Relaxed crystal structures

Cs2Re2Se5 (R-3c), relaxed in r2SCAN+rVV10:
{"group": "R-3c", "cell": {"a": 14.454, "c": 28.914}, "sites": [["Cs", "36f", 0.0342, 0.2126, 0.18], ["Re", "36f", 0.0081, 0.1088, 0.537], ["Se", "6a", 0, 0, 0.25], ["Se", "12c", 0, 0, 0.1069], ["Se", "36f", 0.0099, 0.2432, 0.597], ["Se", "36f", 0.0156, 0.2099, 0.4642]]}

CsYSe2 (P63/mmc), relaxed in r2SCAN+rVV10:
{"group": "P6_3/mmc", "cell": {"a": 4.213, "c": 16.598}, "sites": [["Cs", "2d", "1/3", "2/3", 0.75], ["Y", "2a", 0, 0, 0], ["Se", "4f", "1/3", "2/3", 0.0937]]}

CsScSe2 (P63/mmc), relaxed in r2SCAN+rVV10:
{"group": "P6_3/mmc", "cell": {"a": 4.014, "c": 16.432}, "sites": [["Cs", "2d", "1/3", "2/3", 0.75], ["Sc", "2a", 0, 0, 0], ["Se", "4f", "1/3", "2/3", 0.0892]]}

CsScSe2 (P63/mmc), relaxed in r2SCANh:
{"group": "P6_3/mmc", "cell": {"a": 4.039, "c": 16.495}, "sites": [["Cs", "2d", "1/3", "2/3", 0.75], ["Sc", "2a", 0, 0, 0], ["Se", "4f", "1/3", "2/3", 0.0885]]}

CsLuSe2 (P63/mmc), relaxed in r2SCAN+rVV10:
{"group": "P6_3/mmc", "cell": {"a": 4.128, "c": 16.555}, "sites": [["Cs", "2d", "1/3", "2/3", 0.75], ["Lu", "2a", 0, 0, 0], ["Se", "4f", "1/3", "2/3", 0.0921]]}

Cs2ZrSe3 (Cmcm), relaxed in r2SCAN+rVV10:
{"group": "Cmcm", "cell": {"a": 13.004, "b": 9.535, "c": 7.125}, "sites": [["Cs", "8g", 0.1539, 0.1641, 0.25], ["Zr", "4c", 0, 0.5821, 0.25], ["Se", "4c", 0, 0.8426, 0.25], ["Se", "8e", 0.3612, 0, 0]]}

Cs2ThSe3 (C2/m), relaxed in r2SCAN+rVV10:
{"group": "C2/m", "cell": {"a": 7.919, "b": 13.637, "c": 8.729, "beta": 107.68}, "sites": [["Th", "4g", 0, 0.1682, 0], ["Cs", "2b", 0, 0.5, 0], ["Cs", "2c", 0, 0, 0.5], ["Cs", "4h", 0, 0.3524, 0.5], ["Se", "4i", 0.1788, 0, 0.1923], ["Se", "8j", 0.2636, 0.3053, 0.2009]]}

Cs2ThSe3 (Cmcm), relaxed in r2SCAN+rVV10:
{"group": "Cmcm", "cell": {"a": 13.437, "b": 9.696, "c": 7.766}, "sites": [["Cs", "8g", 0.1581, 0.1632, 0.25], ["Th", "4c", 0, 0.5898, 0.25], ["Se", "4c", 0, 0.868, 0.25], ["Se", "8e", 0.3558, 0, 0]]}

Cs3Lu7Se12 (Pnnm), relaxed in r2SCAN+rVV10:
{"group": "Pnnm", "cell": {"a": 11.821, "b": 27.131, "c": 4.045}, "sites": [["Cs", "2c", 0, 0.5, 0], ["Cs", "4g", 0.7389, 0.1198, 0], ["Lu", "2a", 0, 0, 0], ["Lu", "4g", 0.2078, 0.0899, 0.5], ["Lu", "4g", 0.05, 0.2044, 0], ["Lu", "4g", 0.3945, 0.1927, 0], ["Se", "4g", 0.1663, -0.0103, 0.5], ["Se", "4g", 0.0447, 0.1008, 0], ["Se", "4g", 0.3718, 0.0907, 0], ["Se", "4g", 0.2207, 0.1957, 0.5], ["Se", "4g", 0.5513, 0.1937, 0.5], ["Se", "4g", 0.8941, 0.2054, 0.5]]}

Cs3Y7Se12 (Pnnm), relaxed in r2SCAN+rVV10:
{"group": "Pnnm", "cell": {"a": 12.172, "b": 27.364, "c": 4.143}, "sites": [["Cs", "2c", 0, 0.5, 0], ["Cs", "4g", 0.7546, 0.1231, 0], ["Y", "2a", 0, 0, 0], ["Y", "4g", 0.2114, 0.0881, 0.5], ["Y", "4g", 0.063, 0.2063, 0], ["Y", "4g", 0.4046, 0.19, 0], ["Se", "4g", 0.1637, -0.0126, 0.5], ["Se", "4g", 0.0513, 0.1014, 0], ["Se", "4g", 0.373, 0.0874, 0], ["Se", "4g", 0.2318, 0.1953, 0.5], ["Se", "4g", 0.5602, 0.1901, 0.5], ["Se", "4g", 0.9087, 0.2071, 0.5]]}

CsScSe2 (C2/c), relaxed in r2SCAN+rVV10:
{"group": "C2/c", "cell": {"a": 8.059, "b": 12.411, "c": 6.603, "beta": 115.11}, "sites": [["Cs", "4e", 0, 0.3555, 0.25], ["Sc", "4e", 0, 0.9891, 0.25], ["Se", "8f", 0.1974, 0.1058, 0.1187]]}
